Relaxed structures from a DFT study of Zr on Hf's site next to interstitial H in HfO2 (P21/c)

They can include metastable forms, forms that only their symmetry keeps from distorting, and reference structures, such as a clean host or a free molecule. Many lattices were held, and may come from another functional. Learned potentials proposed many of the starting structures, and made any amorphous part.

A supercell with the defect (1 H, 31 Hf, 64 O and 1 Zr atoms, charge -1), relaxed in r2SCAN:
97
Lattice="1.7293 0 -10.4475 9.3624 0 5.2101 -5.1136 -10.3633 0.0068" pbc="T T T"
O -1.305 -8.649 -9.631
Hf 0.437 -2.378 -9.325
Hf -2.493 -10.148 -8.911
O 4.346 -0.891 -8.668
O -0.807 -6.082 -8.626
H 2.711 -2.909 -8.326
O 1.056 -9.044 -7.952
O 0.831 -3.903 -7.891
O 1.515 -6.544 -7.71
O 1.456 -1.245 -7.708
O -1.751 -9.508 -7.018
O 3.294 -4.495 -6.856
Hf 5.095 -0.228 -6.77
Hf -0.038 -5.413 -6.729
Hf 5.097 -5.433 -6.726
Hf 2.19 -2.809 -6.42
Hf 2.187 -7.998 -6.316
Hf 7.31 -2.809 -6.306
O 3.926 -1.753 -6.089
O 3.951 -6.991 -6.049
O -1.223 -6.928 -6.012
O 0.611 -9.116 -5.339
O 5.739 -9.126 -5.327
O 0.605 -3.931 -5.321
O 5.738 -3.932 -5.342
O 1.108 -6.454 -5.112
O 6.225 -6.446 -5.106
O 6.214 -1.256 -5.131
O 1.107 -1.246 -5.123
O -2.196 -8.635 -4.401
O 2.916 -8.637 -4.405
O 8.044 -3.454 -4.413
O 2.917 -3.425 -4.445
Hf 4.632 -2.379 -4.164
Hf -0.465 -7.554 -4.131
Hf 4.649 -7.567 -4.134
Hf -0.437 -2.38 -4.143
Hf -3.369 -10.149 -3.698
Hf 1.743 -10.149 -3.701
Hf 6.87 -4.961 -3.698
Hf 1.767 -4.944 -3.74
O 3.486 -6.045 -3.452
O -1.625 -6.041 -3.405
O 8.561 -0.866 -3.433
O 3.487 -0.846 -3.448
O 0.172 -9.015 -2.722
O 5.294 -9.011 -2.719
O 0.193 -3.847 -2.712
O 5.291 -3.835 -2.746
O 0.684 -6.504 -2.498
O 5.775 -6.512 -2.495
O 0.69 -1.336 -2.507
O 5.785 -1.331 -2.512
O 2.536 -4.284 -1.901
O -2.613 -9.496 -1.803
O 2.469 -9.477 -1.8
O 7.562 -4.358 -1.782
Hf -0.872 -5.389 -1.503
Hf 4.221 -5.387 -1.537
Hf 4.232 -0.203 -1.539
Hf 9.302 -0.198 -1.521
Hf 1.311 -7.958 -1.074
Hf 6.426 -7.992 -1.088
Hf 1.355 -2.823 -1.105
Hf 6.444 -2.81 -1.105
O -2.066 -6.899 -0.801
O 3.04 -6.881 -0.803
O 3.058 -1.699 -0.829
O 8.156 -1.728 -0.818
O -0.24 -9.1 -0.11
O 4.853 -9.096 -0.107
O -0.222 -3.874 -0.093
O 4.917 -3.927 -0.134
O 0.233 -6.401 0.117
O 5.356 -6.434 0.117
O 0.278 -1.261 0.116
O 5.37 -1.251 0.099
O 2.293 -3.646 0.599
O 2.063 -8.621 0.82
O 7.187 -3.444 0.816
Hf -1.308 -7.533 1.098
Hf 3.787 -7.536 1.101
Hf 3.816 -2.382 1.053
Hf 0.903 -10.148 1.525
Hf 6.016 -4.96 1.525
Zr 0.93 -4.823 1.607
O 2.63 -6.046 1.841
O 7.745 -0.861 1.789
O 4.431 -9.027 2.505
O 4.436 -3.853 2.502
O 4.954 -6.526 2.728
O 4.944 -1.342 2.712
O 1.629 -9.525 3.429
O 6.758 -4.313 3.425
Hf 8.478 -0.231 3.695
Hf 5.583 -7.999 4.141
O 7.308 -1.728 4.423

A supercell with the defect (1 H, 31 Hf, 64 O and 1 Zr atoms, charge -1), relaxed in HSE06:
97
Lattice="1.7293 0 -10.4475 9.3624 0 5.2101 -5.1136 -10.3633 0.0068" pbc="T T T"
O -1.294 -8.665 -9.65
Hf 0.448 -2.382 -9.32
Hf -2.487 -10.145 -8.912
O 4.339 -0.902 -8.652
O -0.82 -6.103 -8.604
H 2.662 -2.9 -8.377
O 1.068 -9.046 -7.96
O 0.836 -3.92 -7.893
O 1.505 -6.543 -7.701
O 1.45 -1.244 -7.695
O -1.738 -9.49 -7.036
O 3.315 -4.461 -6.898
Hf 5.092 -0.229 -6.77
Hf -0.042 -5.414 -6.727
Hf 5.095 -5.433 -6.73
Hf 2.194 -2.811 -6.425
Hf 2.19 -7.999 -6.315
Hf 7.32 -2.81 -6.303
O 3.914 -1.737 -6.074
O 3.934 -6.962 -6.028
O -1.238 -6.911 -5.99
O 5.752 -3.93 -5.352
O 0.624 -9.115 -5.346
O 5.75 -9.12 -5.336
O 0.618 -3.927 -5.327
O 1.095 -6.454 -5.101
O 6.213 -6.447 -5.099
O 6.203 -1.259 -5.123
O 1.094 -1.247 -5.112
O 2.931 -3.449 -4.47
O -2.184 -8.657 -4.42
O 2.931 -8.657 -4.423
O 8.062 -3.474 -4.43
Hf 4.627 -2.38 -4.166
Hf -0.47 -7.556 -4.13
Hf 4.644 -7.564 -4.134
Hf -0.441 -2.379 -4.141
Hf 1.752 -10.152 -3.7
Hf -3.365 -10.149 -3.698
Hf 6.876 -4.96 -3.698
Hf 1.77 -4.942 -3.737
O -1.637 -6.061 -3.384
O 3.472 -6.063 -3.429
O 3.474 -0.868 -3.429
O 8.554 -0.887 -3.412
O 5.301 -3.837 -2.756
O 0.184 -9.021 -2.73
O 5.307 -9.011 -2.728
O 0.205 -3.85 -2.717
O 0.672 -6.506 -2.487
O 5.763 -6.509 -2.486
O 0.679 -1.335 -2.497
O 5.776 -1.329 -2.504
O 2.547 -4.265 -1.914
O -2.601 -9.479 -1.82
O 2.481 -9.461 -1.818
O 7.571 -4.341 -1.798
Hf -0.877 -5.393 -1.503
Hf 4.216 -5.388 -1.536
Hf 4.229 -0.204 -1.54
Hf 9.298 -0.2 -1.519
Hf 1.316 -7.961 -1.075
Hf 6.43 -7.993 -1.088
Hf 1.362 -2.822 -1.102
Hf 6.448 -2.811 -1.104
O -2.078 -6.882 -0.78
O 3.03 -6.866 -0.786
O 3.048 -1.684 -0.809
O 8.143 -1.71 -0.796
O -0.229 -9.099 -0.118
O 4.864 -9.094 -0.116
O -0.209 -3.876 -0.101
O 4.926 -3.924 -0.141
O 0.221 -6.403 0.126
O 5.344 -6.435 0.126
O 0.268 -1.257 0.123
O 5.36 -1.252 0.108
O 2.297 -3.649 0.596
O 2.075 -8.64 0.802
O 7.199 -3.464 0.798
Hf -1.313 -7.532 1.101
Hf 3.781 -7.534 1.101
Hf 3.812 -2.38 1.056
Hf 0.907 -10.148 1.527
Hf 6.021 -4.959 1.524
Zr 0.928 -4.822 1.597
O 7.733 -0.88 1.811
O 2.619 -6.059 1.852
O 4.442 -9.029 2.497
O 4.452 -3.853 2.492
O 4.942 -6.525 2.737
O 4.936 -1.339 2.722
O 1.641 -9.504 3.412
O 6.771 -4.297 3.407
Hf 8.474 -0.231 3.697
Hf 5.587 -8 4.141
O 7.302 -1.711 4.446

A supercell with the defect (1 H, 31 Hf, 64 O and 1 Zr atoms, charge -1), relaxed in PBEsol:
97
Lattice="1.7293 0 -10.4475 9.3624 0 5.2101 -5.1136 -10.3633 0.0068" pbc="T T T"
O -1.3 -8.652 -9.635
Hf 0.467 -2.382 -9.315
Hf -2.494 -10.139 -8.909
O 4.338 -0.899 -8.659
O -0.81 -6.089 -8.619
H 2.624 -2.893 -8.412
O 1.057 -9.042 -7.95
O 0.818 -3.915 -7.88
O 1.519 -6.541 -7.711
O 1.463 -1.237 -7.697
O -1.744 -9.502 -7.021
O 3.313 -4.452 -6.9
Hf 5.097 -0.234 -6.767
Hf -0.038 -5.423 -6.723
Hf 5.1 -5.43 -6.734
Hf 2.179 -2.812 -6.42
Hf 2.185 -8.002 -6.315
Hf 7.317 -2.813 -6.302
O 3.916 -1.748 -6.084
O 3.938 -6.967 -6.043
O -1.228 -6.932 -6.007
O 0.615 -9.118 -5.336
O 5.738 -9.121 -5.326
O 0.608 -3.93 -5.318
O 5.742 -3.93 -5.342
O 1.106 -6.453 -5.11
O 6.225 -6.443 -5.11
O 6.214 -1.258 -5.131
O 1.106 -1.249 -5.12
O 2.922 -3.436 -4.458
O -2.192 -8.642 -4.402
O 2.924 -8.639 -4.409
O 8.058 -3.459 -4.413
Hf 4.635 -2.375 -4.165
Hf -0.463 -7.554 -4.129
Hf 4.653 -7.558 -4.134
Hf -0.436 -2.375 -4.137
Hf -3.371 -10.145 -3.696
Hf 1.75 -10.149 -3.701
Hf 6.873 -4.954 -3.7
Hf 1.764 -4.94 -3.736
O -1.628 -6.045 -3.403
O 3.481 -6.048 -3.443
O 3.481 -0.854 -3.441
O 8.568 -0.872 -3.427
O 0.176 -9.018 -2.72
O 5.295 -9.009 -2.717
O 0.196 -3.848 -2.71
O 5.292 -3.835 -2.746
O 0.683 -6.508 -2.499
O 5.775 -6.514 -2.498
O 0.689 -1.338 -2.504
O 5.786 -1.334 -2.515
O 2.539 -4.282 -1.898
O -2.609 -9.496 -1.804
O 2.472 -9.477 -1.804
O 7.561 -4.363 -1.78
Hf -0.872 -5.397 -1.505
Hf 4.226 -5.394 -1.536
Hf 4.237 -0.209 -1.539
Hf 9.301 -0.203 -1.516
Hf 1.309 -7.966 -1.076
Hf 6.422 -7.999 -1.088
Hf 1.356 -2.827 -1.101
Hf 6.442 -2.817 -1.106
O -2.069 -6.899 -0.798
O 3.037 -6.882 -0.801
O 3.057 -1.699 -0.823
O 8.152 -1.728 -0.811
O -0.24 -9.102 -0.107
O 4.854 -9.098 -0.103
O -0.221 -3.882 -0.097
O 4.916 -3.928 -0.132
O 0.232 -6.402 0.117
O 5.355 -6.434 0.115
O 0.284 -1.256 0.114
O 5.371 -1.25 0.098
O 2.292 -3.64 0.611
O 2.067 -8.625 0.816
O 7.19 -3.447 0.814
Hf -1.306 -7.53 1.1
Hf 3.787 -7.53 1.101
Hf 3.819 -2.377 1.057
Hf 0.901 -10.144 1.527
Hf 6.014 -4.955 1.523
Zr 0.915 -4.826 1.594
O 2.624 -6.044 1.837
O 7.742 -0.863 1.796
O 4.433 -9.025 2.508
O 4.444 -3.85 2.503
O 4.951 -6.525 2.726
O 4.945 -1.34 2.713
O 1.635 -9.519 3.427
O 6.764 -4.313 3.421
Hf 8.481 -0.235 3.699
Hf 5.58 -8.004 4.14
O 7.313 -1.728 4.433

A supercell with the defect (1 H, 31 Hf, 64 O and 1 Zr atoms, charge -1), relaxed in RPBE:
97
Lattice="1.7293 0 -10.4475 9.3624 0 5.2101 -5.1136 -10.3633 0.0068" pbc="T T T"
O -1.323 -8.619 -9.599
Hf 0.443 -2.376 -9.325
Hf -2.496 -10.149 -8.908
O -0.787 -6.051 -8.658
O 4.358 -0.872 -8.695
H 2.716 -2.913 -8.326
O 1.04 -9.039 -7.943
O 0.818 -3.893 -7.884
O 1.533 -6.541 -7.723
O 1.467 -1.246 -7.714
O -1.771 -9.541 -6.985
O 3.268 -4.52 -6.828
Hf 5.098 -0.229 -6.769
Hf -0.036 -5.417 -6.728
Hf 5.096 -5.429 -6.728
Hf 2.184 -2.808 -6.418
Hf 2.184 -7.997 -6.316
Hf 7.306 -2.809 -6.306
O 3.975 -7.025 -6.083
O 3.948 -1.786 -6.118
O -1.201 -6.966 -6.047
O 0.596 -9.119 -5.328
O 5.725 -9.133 -5.315
O 0.589 -3.936 -5.313
O 5.722 -3.934 -5.332
O 1.122 -6.452 -5.123
O 6.241 -6.442 -5.117
O 6.23 -1.251 -5.141
O 1.124 -1.243 -5.134
O -2.219 -8.599 -4.366
O 2.894 -8.599 -4.372
O 2.894 -3.389 -4.414
O 8.023 -3.419 -4.38
Hf 4.635 -2.376 -4.165
Hf -0.462 -7.554 -4.131
Hf 4.654 -7.568 -4.137
Hf -0.433 -2.379 -4.143
Hf -3.373 -10.148 -3.697
Hf 1.739 -10.146 -3.701
Hf 6.866 -4.959 -3.697
Hf 1.765 -4.944 -3.741
O 3.512 -6.011 -3.49
O 3.51 -0.809 -3.482
O 8.584 -0.829 -3.469
O -1.602 -6.005 -3.44
O 0.157 -9.007 -2.71
O 5.277 -9.007 -2.707
O 0.177 -3.842 -2.702
O 5.278 -3.83 -2.736
O 0.701 -6.505 -2.508
O 5.791 -6.518 -2.506
O 0.704 -1.34 -2.516
O 5.8 -1.335 -2.523
O 2.519 -4.314 -1.88
O -2.635 -9.531 -1.769
O 2.443 -9.51 -1.766
O 7.541 -4.393 -1.747
Hf -0.868 -5.388 -1.502
Hf 4.228 -5.388 -1.54
Hf 4.236 -0.203 -1.54
Hf 9.303 -0.196 -1.52
Hf 1.306 -7.955 -1.072
Hf 6.42 -7.993 -1.086
Hf 1.352 -2.828 -1.103
Hf 6.441 -2.81 -1.104
O 8.179 -1.762 -0.852
O 3.079 -1.731 -0.862
O -2.041 -6.935 -0.837
O 3.058 -6.909 -0.832
O -0.256 -9.105 -0.099
O 4.835 -9.1 -0.095
O -0.234 -3.882 -0.08
O 4.907 -3.932 -0.125
O 0.25 -6.392 0.113
O 5.369 -6.43 0.107
O 0.297 -1.263 0.108
O 5.385 -1.247 0.089
O 2.289 -3.646 0.611
O 2.04 -8.587 0.854
O 7.164 -3.406 0.852
Hf -1.302 -7.532 1.097
Hf 3.788 -7.533 1.103
Hf 3.819 -2.384 1.052
Hf 0.899 -10.148 1.526
Hf 6.013 -4.959 1.526
Zr 0.923 -4.823 1.613
O 2.636 -6.02 1.819
O 7.769 -0.823 1.754
O 4.416 -9.02 2.517
O 4.42 -3.849 2.512
O 4.966 -6.526 2.718
O 4.959 -1.346 2.701
O 1.606 -9.561 3.464
O 6.736 -4.348 3.46
Hf 8.482 -0.232 3.694
Hf 5.579 -7.999 4.143
O 7.331 -1.763 4.388
